Relaxed structures from a DFT study of the reaction H* + H* → H2(g) (recombinative desorption) at neighbouring atoms of two dimers in one row (Ge-H and Ge-H) on otherwise clean Ge(001)-2×1, with one C atom as the first atom's partner in its dimer

They can include metastable forms and reference structures, such as a clean host or a free molecule. Learned potentials proposed many of the starting structures, and made any amorphous part.

A slab (CGe111H32, net moment 2 μB), relaxed in r2SCAN+rVV10 with the first 64 atoms held:
144
Lattice="16.001 0 0 0 16.001 0 0 0 25" pbc="T T F"
H 2 0.829 6
H 6 0.829 6
H 10.001 0.829 6
H 14.001 0.829 6
H 2 3.171 6
H 6 3.171 6
H 10.001 3.171 6
H 14.001 3.171 6
H 2 4.829 6
H 6 4.829 6
H 10.001 4.829 6
H 14.001 4.829 6
H 2 7.171 6
H 6 7.171 6
H 10.001 7.171 6
H 14.001 7.171 6
H 2 8.83 6
H 6 8.83 6
H 10.001 8.83 6
H 14.001 8.83 6
H 2 11.172 6
H 6 11.172 6
H 10.001 11.172 6
H 14.001 11.172 6
H 2 12.83 6
H 6 12.83 6
H 10.001 12.83 6
H 14.001 12.83 6
H 2 15.172 6
H 6 15.172 6
H 10.001 15.172 6
H 14.001 15.172 6
Ge 2 2 7
Ge 6 2 7
Ge 10.001 2 7
Ge 14.001 2 7
Ge 2 6 7
Ge 6 6 7
Ge 10.001 6 7
Ge 14.001 6 7
Ge 2 10.001 7
Ge 6 10.001 7
Ge 10.001 10.001 7
Ge 14.001 10.001 7
Ge 2 14.001 7
Ge 6 14.001 7
Ge 10.001 14.001 7
Ge 14.001 14.001 7
Ge 0 2 8.414
Ge 4 2 8.414
Ge 8.001 2 8.414
Ge 12.001 2 8.414
Ge 0 6 8.414
Ge 4 6 8.414
Ge 8.001 6 8.414
Ge 12.001 6 8.414
Ge 0 10.001 8.414
Ge 4 10.001 8.414
Ge 8.001 10.001 8.414
Ge 12.001 10.001 8.414
Ge 0 14.001 8.414
Ge 4 14.001 8.414
Ge 8.001 14.001 8.414
Ge 12.001 14.001 8.414
Ge 4.021 0 9.83
Ge 7.954 0 9.837
Ge 12.012 0.002 9.828
Ge 15.939 0.002 9.824
Ge 4.059 4.001 9.826
Ge 7.976 3.993 9.811
Ge 12.071 3.994 9.814
Ge 15.97 4.007 9.84
Ge 4.014 8 9.828
Ge 7.952 8.004 9.814
Ge 12.019 8.002 9.815
Ge 15.953 7.999 9.811
Ge 4.061 11.999 9.829
Ge 7.975 12.006 9.817
Ge 12.06 12.004 9.82
Ge 15.968 11.994 9.841
Ge 1.971 0 11.144
Ge 2.026 4.003 11.145
Ge 10.028 3.958 11.097
Ge 1.97 7.999 11.15
Ge 9.978 8.013 11.131
Ge 2.025 12 11.146
Ge 10.02 12.061 11.118
Ge 9.983 0.003 11.179
Ge 13.969 0.007 11.33
Ge 6.032 3.997 11.331
Ge 5.986 8.002 11.318
Ge 13.993 7.987 11.299
Ge 6.031 12.001 11.344
Ge 5.981 15.997 11.34
Ge 14.006 4.029 11.365
Ge 13.999 11.973 11.364
Ge 10.05 5.96 12.423
Ge 2 2.001 12.531
Ge 1.998 5.998 12.541
Ge 1.998 10.002 12.538
Ge 10.011 10.062 12.457
Ge 1.999 14.001 12.536
Ge 10.015 2.015 12.553
Ge 9.982 14.002 12.561
Ge 6.001 2.002 12.802
Ge 13.997 2.009 12.8
Ge 5.991 6.012 12.783
Ge 13.949 6.05 12.83
Ge 13.981 9.934 12.813
Ge 5.997 9.979 12.801
Ge 6.011 14.001 12.814
Ge 14.004 14.002 12.785
Ge 8.145 5.971 14.025
Ge 0.088 1.873 14.126
Ge 8.09 1.85 14.147
Ge 3.908 2.13 14.132
Ge 3.913 5.87 14.14
Ge 0.071 6.139 14.129
Ge 11.796 6.155 14.13
Ge 11.831 9.715 14.083
Ge 0.082 9.853 14.137
Ge 3.908 10.128 14.136
Ge 8.133 10.075 14.071
Ge 3.912 13.869 14.13
Ge 11.924 13.896 14.128
Ge 0.085 14.129 14.127
Ge 8.105 14.101 14.144
Ge 11.924 2.201 14.162
C 11.103 7.964 14.577
Ge 9.237 8.011 14.843
Ge 10.984 0.041 14.925
Ge 9.086 3.928 14.943
Ge 0.976 4.009 14.912
Ge 3.011 7.999 14.924
Ge 0.971 11.992 14.912
Ge 3.01 15.998 14.916
Ge 8.785 12.05 15.338
Ge 11.303 11.825 15.436
Ge 0.62 0 15.741
Ge 3.368 3.997 15.748
Ge 11.447 4.166 15.748
Ge 3.364 12.002 15.744
Ge 8.609 15.982 15.737
Ge 0.63 7.992 15.754
